Relaxed structures from a DFT study of an adlayer of Cp on N-terminated ε-TaN(10-11)

They can include metastable forms and reference structures, such as a clean host or a free molecule. Learned potentials proposed many of the starting structures, and made any amorphous part.

A slab (C10H10N84Ta84), relaxed in rev-vdW-DF2 with the first 98 atoms held:
188
Lattice="14.9646 0 0 -5.2147 13.088 0 0 0 27.5" pbc="T T F"
N 11.251 1.442 6
N 1.955 3.312 6
N 7.623 5.182 6
N -1.673 7.051 6
N 3.996 8.921 6
N 9.664 10.791 6
N 0.368 12.661 6
Ta 7.607 0.112 6.553
Ta 13.276 1.981 6.553
Ta 3.98 3.851 6.553
Ta 9.648 5.721 6.553
Ta 0.352 7.59 6.553
Ta 6.02 9.46 6.553
Ta -3.276 11.33 6.553
N 3.023 0.073 6.961
Ta 1.599 1.541 6.961
N 8.692 1.943 6.961
Ta 7.267 3.411 6.961
N -0.604 3.812 6.961
Ta -2.029 5.281 6.961
N 5.064 5.682 6.961
Ta 3.64 7.15 6.961
N 10.732 7.552 6.961
Ta 9.308 9.02 6.961
N 1.436 9.422 6.961
Ta 0.012 10.89 6.961
N 7.105 11.291 6.961
Ta 5.68 12.76 6.961
Ta 4.886 1.101 7.369
Ta 10.555 2.971 7.369
Ta 1.259 4.841 7.369
Ta 6.927 6.711 7.369
Ta -2.369 8.58 7.369
Ta 3.3 10.45 7.369
Ta 8.968 12.32 7.369
N -0.182 1.239 7.922
N 5.487 3.109 7.922
N 11.155 4.979 7.922
N 1.859 6.848 7.922
N 7.527 8.718 7.922
N -1.769 10.588 7.922
N 3.9 12.457 7.922
N 6.716 0.673 8.447
N 12.385 2.542 8.447
N 3.089 4.412 8.447
N 8.757 6.282 8.447
N -0.539 8.151 8.447
N 5.129 10.021 8.447
N -4.167 11.891 8.447
Ta 8.741 1.212 9
Ta -0.555 3.081 9
Ta 5.113 4.951 9
Ta 10.782 6.821 9
Ta 1.486 8.69 9
Ta 7.154 10.56 9
Ta -2.142 12.43 9
Ta 12.029 0.772 9.408
N 4.157 1.173 9.408
Ta 2.733 2.641 9.408
N 9.826 3.043 9.408
Ta 8.401 4.511 9.408
N 0.529 4.912 9.408
Ta -0.895 6.381 9.408
N 6.198 6.782 9.408
Ta 4.773 8.251 9.408
N -3.098 8.652 9.408
Ta 10.442 10.12 9.408
N 2.57 10.521 9.408
Ta 1.146 11.99 9.408
N 8.239 12.391 9.408
Ta 0.352 0.332 9.816
Ta 6.02 2.201 9.816
Ta 11.689 4.071 9.816
Ta 2.393 5.941 9.816
Ta 8.061 7.811 9.816
Ta -1.235 9.68 9.816
Ta 4.433 11.55 9.816
N 10.248 0.469 10.369
N 0.952 2.339 10.369
N 6.62 4.209 10.369
N 12.289 6.078 10.369
N 2.993 7.948 10.369
N 8.661 9.818 10.369
N -0.635 11.688 10.369
N 7.85 1.772 10.894
N -1.446 3.642 10.894
N 4.223 5.512 10.894
N 9.891 7.382 10.894
N 0.595 9.251 10.894
N 6.263 11.121 10.894
N -3.033 12.991 10.894
Ta 4.206 0.442 11.447
Ta 9.875 2.312 11.447
Ta 0.579 4.181 11.447
Ta 6.247 6.051 11.447
Ta -3.049 7.921 11.447
Ta 2.619 9.79 11.447
Ta 8.288 11.66 11.447
Ta 9.547 5.609 11.846
N 1.658 6.016 11.83
Ta 5.912 9.343 11.834
Ta -3.356 11.212 11.841
Ta 2.292 13.085 11.847
N 14.573 0.404 11.873
Ta 13.152 1.869 11.851
N 5.294 2.265 11.86
Ta 3.881 3.739 11.86
N 10.966 4.146 11.851
Ta 0.238 7.477 11.857
N 7.332 7.879 11.854
N -1.949 9.732 11.858
N 3.714 11.622 11.859
Ta 1.483 1.436 12.27
Ta 7.157 3.296 12.264
Ta 12.819 5.189 12.275
Ta 3.524 7.036 12.257
Ta 9.198 8.913 12.269
Ta -0.092 10.773 12.256
Ta 5.574 12.656 12.286
N 11.37 1.578 12.798
N 2.097 3.449 12.79
N 7.763 5.311 12.785
N -1.552 7.172 12.812
N 4.133 9.046 12.78
N 9.827 10.945 12.811
N 0.508 12.792 12.794
N 8.97 2.834 13.341
N -0.305 4.679 13.329
N 5.349 6.558 13.333
N 1.724 10.313 13.321
N 3.317 0.977 13.357
N 11.015 8.46 13.357
N 7.394 12.167 13.408
Ta 5.375 1.605 13.936
Ta 11.063 3.465 13.93
Ta 1.771 5.35 13.855
Ta 7.4 7.196 13.927
Ta -1.847 9.037 13.939
Ta 3.796 10.951 13.936
Ta 9.471 12.817 13.951
Ta -2.245 12.23 14.221
Ta 8.542 1.034 14.262
N 0.767 1.544 14.283
N 6.421 3.43 14.32
Ta 4.936 4.782 14.277
N 12.065 5.298 14.293
Ta 10.58 6.643 14.254
N 2.796 7.168 14.319
Ta 1.294 8.528 14.256
N 8.47 8.998 14.317
Ta 6.981 10.351 14.346
N -0.773 10.841 14.319
N 4.824 12.779 14.303
Ta -0.71 2.985 14.457
Ta 8.301 4.484 14.59
Ta -0.917 6.207 14.648
Ta 4.672 8.206 14.595
Ta 10.347 10.097 14.621
Ta 1.068 11.951 14.591
Ta 11.951 0.708 14.678
Ta 2.579 2.576 14.657
N -3.946 11.948 15.08
N 6.799 0.694 15.159
N 12.42 2.598 15.167
N 3.145 4.509 15.243
N 8.839 6.297 15.165
N -0.425 8.138 15.151
N 5.118 10.001 15.165
C 0.87 5.495 16.028
C 8.624 11.424 16.059
C 8.533 12.942 16.175
C -0.368 4.65 16.281
C 2.133 4.593 16.372
H 14.628 0.416 16.502
C 0.09 3.235 16.529
C 7.326 10.931 16.544
C 1.594 3.168 16.589
H 0.937 6.431 16.6
H 9.517 10.941 16.55
C 12.457 0.14 16.86
H 7.167 9.904 16.882
H -1.123 5.015 17.005
C 6.548 12.02 17.007
H 2.648 5.036 17.244
H -0.481 2.684 17.287
H 12.238 1.056 17.406
H 5.548 11.92 17.428
H 2.007 2.691 17.495

A slab (C10H10N84Ta84), relaxed in rev-vdW-DF2 with the first 98 atoms held:
188
Lattice="14.9646 0 0 -5.2147 13.088 0 0 0 27.5" pbc="T T F"
N 11.251 1.442 6
N 1.955 3.312 6
N 7.623 5.182 6
N -1.673 7.051 6
N 3.996 8.921 6
N 9.664 10.791 6
N 0.368 12.661 6
Ta 7.607 0.112 6.553
Ta 13.276 1.981 6.553
Ta 3.98 3.851 6.553
Ta 9.648 5.721 6.553
Ta 0.352 7.59 6.553
Ta 6.02 9.46 6.553
Ta -3.276 11.33 6.553
N 3.023 0.073 6.961
Ta 1.599 1.541 6.961
N 8.692 1.943 6.961
Ta 7.267 3.411 6.961
N -0.604 3.812 6.961
Ta -2.029 5.281 6.961
N 5.064 5.682 6.961
Ta 3.64 7.15 6.961
N 10.732 7.552 6.961
Ta 9.308 9.02 6.961
N 1.436 9.422 6.961
Ta 0.012 10.89 6.961
N 7.105 11.291 6.961
Ta 5.68 12.76 6.961
Ta 4.886 1.101 7.369
Ta 10.555 2.971 7.369
Ta 1.259 4.841 7.369
Ta 6.927 6.711 7.369
Ta -2.369 8.58 7.369
Ta 3.3 10.45 7.369
Ta 8.968 12.32 7.369
N -0.182 1.239 7.922
N 5.487 3.109 7.922
N 11.155 4.979 7.922
N 1.859 6.848 7.922
N 7.527 8.718 7.922
N -1.769 10.588 7.922
N 3.9 12.457 7.922
N 6.716 0.673 8.447
N 12.385 2.542 8.447
N 3.089 4.412 8.447
N 8.757 6.282 8.447
N -0.539 8.151 8.447
N 5.129 10.021 8.447
N -4.167 11.891 8.447
Ta 8.741 1.212 9
Ta -0.555 3.081 9
Ta 5.113 4.951 9
Ta 10.782 6.821 9
Ta 1.486 8.69 9
Ta 7.154 10.56 9
Ta -2.142 12.43 9
Ta 12.029 0.772 9.408
N 4.157 1.173 9.408
Ta 2.733 2.641 9.408
N 9.826 3.043 9.408
Ta 8.401 4.511 9.408
N 0.529 4.912 9.408
Ta -0.895 6.381 9.408
N 6.198 6.782 9.408
Ta 4.773 8.251 9.408
N -3.098 8.652 9.408
Ta 10.442 10.12 9.408
N 2.57 10.521 9.408
Ta 1.146 11.99 9.408
N 8.239 12.391 9.408
Ta 0.352 0.332 9.816
Ta 6.02 2.201 9.816
Ta 11.689 4.071 9.816
Ta 2.393 5.941 9.816
Ta 8.061 7.811 9.816
Ta -1.235 9.68 9.816
Ta 4.433 11.55 9.816
N 10.248 0.469 10.369
N 0.952 2.339 10.369
N 6.62 4.209 10.369
N 12.289 6.078 10.369
N 2.993 7.948 10.369
N 8.661 9.818 10.369
N -0.635 11.688 10.369
N 7.85 1.772 10.894
N -1.446 3.642 10.894
N 4.223 5.512 10.894
N 9.891 7.382 10.894
N 0.595 9.251 10.894
N 6.263 11.121 10.894
N -3.033 12.991 10.894
Ta 4.206 0.442 11.447
Ta 9.875 2.312 11.447
Ta 0.579 4.181 11.447
Ta 6.247 6.051 11.447
Ta -3.049 7.921 11.447
Ta 2.619 9.79 11.447
Ta 8.288 11.66 11.447
N 5.293 2.266 11.848
Ta 3.87 3.732 11.836
Ta 9.565 5.604 11.839
Ta 0.251 7.48 11.845
Ta -3.376 11.215 11.843
N 3.696 11.616 11.847
Ta 7.493 0 11.857
N 14.586 0.395 11.857
Ta 13.175 1.865 11.851
N 10.972 4.127 11.856
N 1.675 6.011 11.858
N 7.327 7.87 11.873
Ta 5.917 9.348 11.855
N -1.95 9.755 11.863
Ta 1.476 1.425 12.26
Ta 7.154 3.311 12.261
Ta 12.831 5.162 12.256
Ta 3.535 7.043 12.282
Ta 9.188 8.905 12.268
Ta -0.081 10.792 12.286
Ta 5.562 12.653 12.264
N 11.389 1.574 12.798
N 2.087 3.432 12.781
N 7.787 5.336 12.806
N -1.538 7.178 12.79
N 4.121 9.056 12.785
N 9.806 10.927 12.794
N 0.508 12.777 12.844
N 3.299 0.963 13.321
N 8.971 2.869 13.333
N -0.314 4.7 13.322
N 11.015 8.456 13.316
N 7.385 12.195 13.32
N 5.354 6.548 13.399
N 1.744 10.318 13.44
Ta 5.378 1.583 13.918
Ta 11.046 3.465 13.937
Ta 1.747 5.342 13.938
Ta -1.898 9.083 13.924
Ta 3.847 10.923 13.894
Ta 9.455 12.817 13.935
Ta 7.428 7.186 13.951
Ta 8.572 1.058 14.234
Ta 10.673 6.644 14.227
Ta 1.275 8.479 14.25
Ta 7.004 10.41 14.245
N 0.747 1.549 14.32
Ta -0.745 2.906 14.272
N 6.433 3.403 14.298
Ta 4.927 4.732 14.348
N 12.133 5.252 14.318
N 2.795 7.163 14.296
N 8.47 9.031 14.314
N -0.878 10.889 14.255
Ta -2.327 12.262 14.252
N 4.839 12.767 14.328
Ta 11.951 0.737 14.602
Ta 2.629 2.593 14.586
Ta 8.308 4.485 14.617
Ta -0.968 6.333 14.584
Ta 10.361 10.097 14.601
Ta 4.727 8.165 14.661
Ta 1.023 11.899 14.837
N 6.835 0.773 15.085
N 8.971 6.347 15.08
N 5.264 10.063 15.123
N 12.474 2.555 15.164
N 3.071 4.389 15.163
N -0.494 8.159 15.155
N -4.068 11.908 15.162
C 6.59 5.799 16.068
C 6.469 7.315 16.169
H 7.329 7.887 16.53
C 5.311 5.28 16.572
H 7.496 5.34 16.555
H 1.754 9.03 16.556
C 1.492 10.091 16.596
H 3.539 11.045 16.7
C 2.455 11.161 16.713
C 5.147 7.585 16.824
H -0.713 10.047 16.827
H 5.156 4.24 16.872
C 0.212 10.611 16.885
C 4.5 6.343 17.006
C 0.353 11.988 17.203
C 1.741 12.304 17.156
H 7.385 0.186 17.376
H 3.501 6.215 17.425
H 4.947 8.468 17.433
H -0.449 12.667 17.478

A slab (C15H15N84Ta84), relaxed in rev-vdW-DF2 with the first 98 atoms held:
198
Lattice="14.9646 0 0 -5.2147 13.088 0 0 0 27.5" pbc="T T F"
N 11.251 1.442 6
N 1.955 3.312 6
N 7.623 5.182 6
N -1.673 7.051 6
N 3.996 8.921 6
N 9.664 10.791 6
N 0.368 12.661 6
Ta 7.607 0.112 6.553
Ta 13.276 1.981 6.553
Ta 3.98 3.851 6.553
Ta 9.648 5.721 6.553
Ta 0.352 7.59 6.553
Ta 6.02 9.46 6.553
Ta -3.276 11.33 6.553
N 3.023 0.073 6.961
Ta 1.599 1.541 6.961
N 8.692 1.943 6.961
Ta 7.267 3.411 6.961
N -0.604 3.812 6.961
Ta -2.029 5.281 6.961
N 5.064 5.682 6.961
Ta 3.64 7.15 6.961
N 10.732 7.552 6.961
Ta 9.308 9.02 6.961
N 1.436 9.422 6.961
Ta 0.012 10.89 6.961
N 7.105 11.291 6.961
Ta 5.68 12.76 6.961
Ta 4.886 1.101 7.369
Ta 10.555 2.971 7.369
Ta 1.259 4.841 7.369
Ta 6.927 6.711 7.369
Ta -2.369 8.58 7.369
Ta 3.3 10.45 7.369
Ta 8.968 12.32 7.369
N -0.182 1.239 7.922
N 5.487 3.109 7.922
N 11.155 4.979 7.922
N 1.859 6.848 7.922
N 7.527 8.718 7.922
N -1.769 10.588 7.922
N 3.9 12.457 7.922
N 6.716 0.673 8.447
N 12.385 2.542 8.447
N 3.089 4.412 8.447
N 8.757 6.282 8.447
N -0.539 8.151 8.447
N 5.129 10.021 8.447
N -4.167 11.891 8.447
Ta 8.741 1.212 9
Ta -0.555 3.081 9
Ta 5.113 4.951 9
Ta 10.782 6.821 9
Ta 1.486 8.69 9
Ta 7.154 10.56 9
Ta -2.142 12.43 9
Ta 12.029 0.772 9.408
N 4.157 1.173 9.408
Ta 2.733 2.641 9.408
N 9.826 3.043 9.408
Ta 8.401 4.511 9.408
N 0.529 4.912 9.408
Ta -0.895 6.381 9.408
N 6.198 6.782 9.408
Ta 4.773 8.251 9.408
N -3.098 8.652 9.408
Ta 10.442 10.12 9.408
N 2.57 10.521 9.408
Ta 1.146 11.99 9.408
N 8.239 12.391 9.408
Ta 0.352 0.332 9.816
Ta 6.02 2.201 9.816
Ta 11.689 4.071 9.816
Ta 2.393 5.941 9.816
Ta 8.061 7.811 9.816
Ta -1.235 9.68 9.816
Ta 4.433 11.55 9.816
N 10.248 0.469 10.369
N 0.952 2.339 10.369
N 6.62 4.209 10.369
N 12.289 6.078 10.369
N 2.993 7.948 10.369
N 8.661 9.818 10.369
N -0.635 11.688 10.369
N 7.85 1.772 10.894
N -1.446 3.642 10.894
N 4.223 5.512 10.894
N 9.891 7.382 10.894
N 0.595 9.251 10.894
N 6.263 11.121 10.894
N -3.033 12.991 10.894
Ta 4.206 0.442 11.447
Ta 9.875 2.312 11.447
Ta 0.579 4.181 11.447
Ta 6.247 6.051 11.447
Ta -3.049 7.921 11.447
Ta 2.619 9.79 11.447
Ta 8.288 11.66 11.447
N 5.296 2.265 11.847
Ta 3.872 3.731 11.833
Ta 9.564 5.607 11.84
Ta 0.252 7.478 11.842
Ta 5.904 9.344 11.843
Ta -3.366 11.214 11.832
N 3.704 11.624 11.846
Ta 7.492 0.001 11.851
N 14.575 0.391 11.871
Ta 13.166 1.868 11.856
N 10.972 4.13 11.855
N 1.674 6.009 11.856
N 7.323 7.876 11.872
N -1.944 9.749 11.863
Ta 12.828 5.169 12.25
Ta 1.468 1.422 12.263
Ta 7.157 3.31 12.259
Ta 3.53 7.037 12.276
Ta 9.189 8.911 12.272
Ta -0.071 10.787 12.277
Ta 5.568 12.662 12.281
N 11.373 1.578 12.799
N 2.09 3.432 12.78
N 7.786 5.335 12.804
N -1.538 7.18 12.788
N 4.11 9.046 12.772
N 9.824 10.942 12.809
N 0.509 12.774 12.841
N 3.305 0.979 13.308
N 8.973 2.868 13.333
N -0.315 4.717 13.302
N 11.015 8.475 13.331
N 5.354 6.543 13.397
N 1.751 10.315 13.438
N 7.391 12.181 13.398
Ta 5.378 1.581 13.914
Ta 11.062 3.451 13.93
Ta 1.749 5.337 13.937
Ta 7.427 7.18 13.949
Ta -1.896 9.076 13.928
Ta 3.841 10.914 13.887
Ta 9.467 12.794 13.949
Ta 8.56 1.056 14.231
Ta -0.725 2.936 14.244
Ta 10.672 6.646 14.227
Ta 1.273 8.473 14.248
N -0.841 10.857 14.243
Ta -2.257 12.26 14.208
N 0.743 1.55 14.311
N 6.438 3.395 14.295
Ta 4.935 4.725 14.341
N 12.133 5.258 14.309
N 2.789 7.154 14.294
N 8.467 9.012 14.31
Ta 6.995 10.386 14.321
N 4.822 12.771 14.302
Ta 2.63 2.595 14.588
Ta 8.314 4.482 14.612
Ta -0.964 6.327 14.58
Ta 10.357 10.097 14.622
Ta 11.95 0.701 14.681
Ta 4.701 8.153 14.656
Ta 1.023 11.888 14.841
N 6.829 0.766 15.088
N 12.518 2.584 15.125
N 8.966 6.346 15.081
N 5.161 10.022 15.117
N -3.949 11.954 15.088
N 3.079 4.384 15.161
N -0.489 8.151 15.157
C 6.587 5.776 16.065
C 8.623 11.435 16.063
C 6.454 7.291 16.17
C 8.542 12.951 16.174
H 14.642 0.424 16.49
H 7.5 5.327 16.546
H 7.319 7.848 16.547
C 7.321 10.954 16.549
C 5.317 5.244 16.578
H 1.725 9.035 16.572
C 1.463 10.095 16.617
H 9.512 10.943 16.551
H 3.503 11.046 16.727
C 2.422 11.165 16.75
C 5.127 7.546 16.822
H -0.746 10.052 16.814
C 12.476 0.166 16.867
H 5.166 4.197 16.856
H 7.157 9.936 16.908
C 0.179 10.616 16.885
C 4.497 6.295 17.013
C 6.558 12.052 17.019
C 0.313 11.994 17.2
C 1.702 12.311 17.172
H 7.341 0.196 17.387
H 12.268 1.089 17.407
H 3.499 6.159 17.431
H 4.913 8.422 17.437
H 5.567 11.967 17.466
H -0.494 12.675 17.455

A slab (C15H15N84Ta84), relaxed in rev-vdW-DF2 with the first 98 atoms held:
198
Lattice="14.9646 0 0 -5.2147 13.088 0 0 0 27.5" pbc="T T F"
N 11.251 1.442 6
N 1.955 3.312 6
N 7.623 5.182 6
N -1.673 7.051 6
N 3.996 8.921 6
N 9.664 10.791 6
N 0.368 12.661 6
Ta 7.607 0.112 6.553
Ta 13.276 1.981 6.553
Ta 3.98 3.851 6.553
Ta 9.648 5.721 6.553
Ta 0.352 7.59 6.553
Ta 6.02 9.46 6.553
Ta -3.276 11.33 6.553
N 3.023 0.073 6.961
Ta 1.599 1.541 6.961
N 8.692 1.943 6.961
Ta 7.267 3.411 6.961
N -0.604 3.812 6.961
Ta -2.029 5.281 6.961
N 5.064 5.682 6.961
Ta 3.64 7.15 6.961
N 10.732 7.552 6.961
Ta 9.308 9.02 6.961
N 1.436 9.422 6.961
Ta 0.012 10.89 6.961
N 7.105 11.291 6.961
Ta 5.68 12.76 6.961
Ta 4.886 1.101 7.369
Ta 10.555 2.971 7.369
Ta 1.259 4.841 7.369
Ta 6.927 6.711 7.369
Ta -2.369 8.58 7.369
Ta 3.3 10.45 7.369
Ta 8.968 12.32 7.369
N -0.182 1.239 7.922
N 5.487 3.109 7.922
N 11.155 4.979 7.922
N 1.859 6.848 7.922
N 7.527 8.718 7.922
N -1.769 10.588 7.922
N 3.9 12.457 7.922
N 6.716 0.673 8.447
N 12.385 2.542 8.447
N 3.089 4.412 8.447
N 8.757 6.282 8.447
N -0.539 8.151 8.447
N 5.129 10.021 8.447
N -4.167 11.891 8.447
Ta 8.741 1.212 9
Ta -0.555 3.081 9
Ta 5.113 4.951 9
Ta 10.782 6.821 9
Ta 1.486 8.69 9
Ta 7.154 10.56 9
Ta -2.142 12.43 9
Ta 12.029 0.772 9.408
N 4.157 1.173 9.408
Ta 2.733 2.641 9.408
N 9.826 3.043 9.408
Ta 8.401 4.511 9.408
N 0.529 4.912 9.408
Ta -0.895 6.381 9.408
N 6.198 6.782 9.408
Ta 4.773 8.251 9.408
N -3.098 8.652 9.408
Ta 10.442 10.12 9.408
N 2.57 10.521 9.408
Ta 1.146 11.99 9.408
N 8.239 12.391 9.408
Ta 0.352 0.332 9.816
Ta 6.02 2.201 9.816
Ta 11.689 4.071 9.816
Ta 2.393 5.941 9.816
Ta 8.061 7.811 9.816
Ta -1.235 9.68 9.816
Ta 4.433 11.55 9.816
N 10.248 0.469 10.369
N 0.952 2.339 10.369
N 6.62 4.209 10.369
N 12.289 6.078 10.369
N 2.993 7.948 10.369
N 8.661 9.818 10.369
N -0.635 11.688 10.369
N 7.85 1.772 10.894
N -1.446 3.642 10.894
N 4.223 5.512 10.894
N 9.891 7.382 10.894
N 0.595 9.251 10.894
N 6.263 11.121 10.894
N -3.033 12.991 10.894
Ta 4.206 0.442 11.447
Ta 9.875 2.312 11.447
Ta 0.579 4.181 11.447
Ta 6.247 6.051 11.447
Ta -3.049 7.921 11.447
Ta 2.619 9.79 11.447
Ta 8.288 11.66 11.447
Ta 13.176 1.865 11.847
N 5.295 2.267 11.847
Ta 3.874 3.734 11.835
Ta 9.56 5.606 11.83
N 1.664 6.011 11.843
Ta 0.236 7.478 11.845
Ta -3.376 11.21 11.842
N 3.696 11.614 11.845
Ta 7.497 0 11.855
N 14.588 0.389 11.853
N 10.981 4.139 11.861
N 7.326 7.871 11.874
Ta 5.917 9.348 11.856
N -1.947 9.752 11.855
Ta 1.477 1.42 12.258
Ta 7.156 3.312 12.258
Ta 12.848 5.178 12.274
Ta 3.531 7.042 12.283
Ta 9.187 8.905 12.267
Ta -0.083 10.803 12.278
Ta 5.559 12.649 12.261
N 11.385 1.569 12.792
N 2.09 3.433 12.774
N 7.786 5.336 12.804
N -1.534 7.163 12.839
N 4.122 9.056 12.792
N 9.806 10.923 12.792
N 0.512 12.783 12.84
N 3.302 0.956 13.31
N 8.97 2.863 13.323
N 11.018 8.462 13.31
N 7.385 12.195 13.315
N -0.291 4.703 13.433
N 5.354 6.547 13.405
N 1.742 10.337 13.424
Ta 5.378 1.585 13.913
Ta 11.028 3.463 13.926
Ta 1.789 5.314 13.893
Ta -1.872 9.062 13.911
Ta 3.848 10.918 13.9
Ta 9.459 12.81 13.936
Ta 7.427 7.179 13.95
Ta 8.572 1.053 14.232
Ta -0.752 2.857 14.249
N 12.078 5.248 14.242
Ta 10.663 6.653 14.208
Ta 1.302 8.497 14.202
Ta 7.01 10.412 14.248
N -0.871 10.897 14.243
N 0.763 1.532 14.323
N 6.437 3.402 14.298
N 2.789 7.146 14.303
N 8.47 9.026 14.312
Ta -2.324 12.259 14.252
N 4.84 12.762 14.326
Ta 4.944 4.736 14.357
Ta 11.953 0.726 14.59
Ta 2.652 2.576 14.572
Ta 8.311 4.478 14.615
Ta 10.362 10.096 14.599
Ta 4.719 8.169 14.67
Ta -1.015 6.275 14.838
Ta 1.019 11.909 14.844
N 6.837 0.78 15.08
N 8.974 6.341 15.084
N -0.443 8.225 15.081
N 5.27 10.061 15.127
N 12.443 2.543 15.152
N 3.075 4.383 15.162
N -4.064 11.902 15.165
C 6.592 5.798 16.066
C 6.489 7.315 16.17
H 7.494 5.324 16.548
H 7.36 7.881 16.514
H 1.821 9.115 16.531
H -0.263 3.418 16.574
C -0.554 4.471 16.617
C 5.307 5.292 16.575
C 1.51 10.156 16.638
H 12.203 4.37 16.794
H 1.46 5.471 16.757
C 0.377 5.565 16.763
C 5.187 7.599 16.846
H -0.702 10.04 16.769
H 3.515 11.183 16.777
C 2.428 11.256 16.778
H 5.149 4.258 16.893
C -1.852 4.957 16.875
C 0.203 10.629 16.873
C 4.521 6.372 17.027
C -1.757 6.338 17.193
C -0.377 6.689 17.185
C 0.283 12.014 17.189
C 1.659 12.378 17.184
H 7.261 0.278 17.403
H -2.585 6.994 17.448
H 0.021 7.667 17.425
H 4.99 8.498 17.432
H -0.552 12.664 17.432
H 3.535 6.265 17.481

A slab (C15H15N84Ta84), relaxed in rev-vdW-DF2 with the first 98 atoms held:
198
Lattice="14.9646 0 0 -5.2147 13.088 0 0 0 27.5" pbc="T T F"
N 11.251 1.442 6
N 1.955 3.312 6
N 7.623 5.182 6
N -1.673 7.051 6
N 3.996 8.921 6
N 9.664 10.791 6
N 0.368 12.661 6
Ta 7.607 0.112 6.553
Ta 13.276 1.981 6.553
Ta 3.98 3.851 6.553
Ta 9.648 5.721 6.553
Ta 0.352 7.59 6.553
Ta 6.02 9.46 6.553
Ta -3.276 11.33 6.553
N 3.023 0.073 6.961
Ta 1.599 1.541 6.961
N 8.692 1.943 6.961
Ta 7.267 3.411 6.961
N -0.604 3.812 6.961
Ta -2.029 5.281 6.961
N 5.064 5.682 6.961
Ta 3.64 7.15 6.961
N 10.732 7.552 6.961
Ta 9.308 9.02 6.961
N 1.436 9.422 6.961
Ta 0.012 10.89 6.961
N 7.105 11.291 6.961
Ta 5.68 12.76 6.961
Ta 4.886 1.101 7.369
Ta 10.555 2.971 7.369
Ta 1.259 4.841 7.369
Ta 6.927 6.711 7.369
Ta -2.369 8.58 7.369
Ta 3.3 10.45 7.369
Ta 8.968 12.32 7.369
N -0.182 1.239 7.922
N 5.487 3.109 7.922
N 11.155 4.979 7.922
N 1.859 6.848 7.922
N 7.527 8.718 7.922
N -1.769 10.588 7.922
N 3.9 12.457 7.922
N 6.716 0.673 8.447
N 12.385 2.542 8.447
N 3.089 4.412 8.447
N 8.757 6.282 8.447
N -0.539 8.151 8.447
N 5.129 10.021 8.447
N -4.167 11.891 8.447
Ta 8.741 1.212 9
Ta -0.555 3.081 9
Ta 5.113 4.951 9
Ta 10.782 6.821 9
Ta 1.486 8.69 9
Ta 7.154 10.56 9
Ta -2.142 12.43 9
Ta 12.029 0.772 9.408
N 4.157 1.173 9.408
Ta 2.733 2.641 9.408
N 9.826 3.043 9.408
Ta 8.401 4.511 9.408
N 0.529 4.912 9.408
Ta -0.895 6.381 9.408
N 6.198 6.782 9.408
Ta 4.773 8.251 9.408
N -3.098 8.652 9.408
Ta 10.442 10.12 9.408
N 2.57 10.521 9.408
Ta 1.146 11.99 9.408
N 8.239 12.391 9.408
Ta 0.352 0.332 9.816
Ta 6.02 2.201 9.816
Ta 11.689 4.071 9.816
Ta 2.393 5.941 9.816
Ta 8.061 7.811 9.816
Ta -1.235 9.68 9.816
Ta 4.433 11.55 9.816
N 10.248 0.469 10.369
N 0.952 2.339 10.369
N 6.62 4.209 10.369
N 12.289 6.078 10.369
N 2.993 7.948 10.369
N 8.661 9.818 10.369
N -0.635 11.688 10.369
N 7.85 1.772 10.894
N -1.446 3.642 10.894
N 4.223 5.512 10.894
N 9.891 7.382 10.894
N 0.595 9.251 10.894
N 6.263 11.121 10.894
N -3.033 12.991 10.894
Ta 4.206 0.442 11.447
Ta 9.875 2.312 11.447
Ta 0.579 4.181 11.447
Ta 6.247 6.051 11.447
Ta -3.049 7.921 11.447
Ta 2.619 9.79 11.447
Ta 8.288 11.66 11.447
Ta 7.511 0 11.847
Ta 3.876 3.735 11.835
Ta 9.558 5.609 11.835
N 1.66 6.011 11.845
Ta 0.238 7.478 11.846
Ta 5.896 9.342 11.844
N -1.95 9.734 11.848
Ta -3.361 11.208 11.837
N 14.579 0.385 11.866
Ta 13.168 1.867 11.852
N 5.295 2.269 11.854
N 10.98 4.142 11.861
N 7.32 7.876 11.872
N 3.719 11.622 11.859
Ta -0.091 10.783 12.249
Ta 1.471 1.417 12.263
Ta 7.162 3.301 12.266
Ta 12.847 5.189 12.271
Ta 3.523 7.04 12.281
Ta 9.186 8.911 12.271
Ta 5.568 12.661 12.276
N 11.37 1.574 12.789
N 2.094 3.435 12.778
N 7.784 5.329 12.807
N -1.528 7.171 12.841
N 4.108 9.043 12.788
N 9.826 10.94 12.807
N 0.512 12.796 12.786
N 3.306 0.966 13.307
N 8.973 2.846 13.344
N 11.018 8.485 13.335
N 1.726 10.331 13.307
N -0.292 4.724 13.418
N 5.351 6.549 13.413
N 7.392 12.182 13.394
Ta 5.367 1.593 13.924
Ta 11.047 3.454 13.919
Ta 1.794 5.311 13.896
Ta 7.425 7.175 13.949
Ta -1.862 9.065 13.921
Ta 3.802 10.932 13.928
Ta 9.471 12.792 13.948
Ta -0.735 2.895 14.209
N 12.083 5.255 14.238
Ta 10.665 6.657 14.212
Ta 1.311 8.534 14.23
Ta -2.247 12.247 14.223
Ta 8.541 1.036 14.266
N 0.756 1.536 14.316
N 6.438 3.383 14.317
N 2.776 7.152 14.305
N 8.461 9.01 14.306
Ta 6.982 10.379 14.309
N -0.779 10.872 14.305
N 4.826 12.778 14.294
Ta 4.955 4.735 14.359
Ta 2.649 2.58 14.578
Ta 8.32 4.474 14.618
Ta 10.357 10.103 14.621
Ta 1.073 11.95 14.585
Ta 11.953 0.694 14.666
Ta 4.677 8.163 14.681
Ta -1.02 6.286 14.845
N 12.492 2.573 15.112
N 8.969 6.341 15.086
N -0.412 8.243 15.088
N 5.162 10.02 15.12
N -3.95 11.955 15.085
N 6.797 0.689 15.16
N 3.084 4.38 15.165
C 6.583 5.781 16.067
C 8.624 11.433 16.061
C 6.481 7.298 16.178
C 8.529 12.949 16.173
H 14.623 0.421 16.506
H 7.487 5.31 16.547
H 7.366 7.843 16.523
C 7.327 10.94 16.543
H -0.264 3.464 16.557
C -0.552 4.516 16.626
C 5.299 5.274 16.574
H 9.517 10.95 16.551
C 12.446 0.149 16.847
H 12.203 4.416 16.789
H 1.461 5.516 16.756
C 0.378 5.608 16.767
H 5.147 4.241 16.899
C -1.852 5.002 16.876
C 5.187 7.575 16.866
H 7.163 9.915 16.88
C 4.518 6.356 17.043
C 6.543 12.023 17
C -1.756 6.385 17.192
C -0.376 6.736 17.181
H 12.227 1.061 17.403
H -2.582 7.044 17.445
H 0.021 7.72 17.399
H 4.961 8.486 17.42
H 5.539 11.922 17.414
H 3.534 6.252 17.5
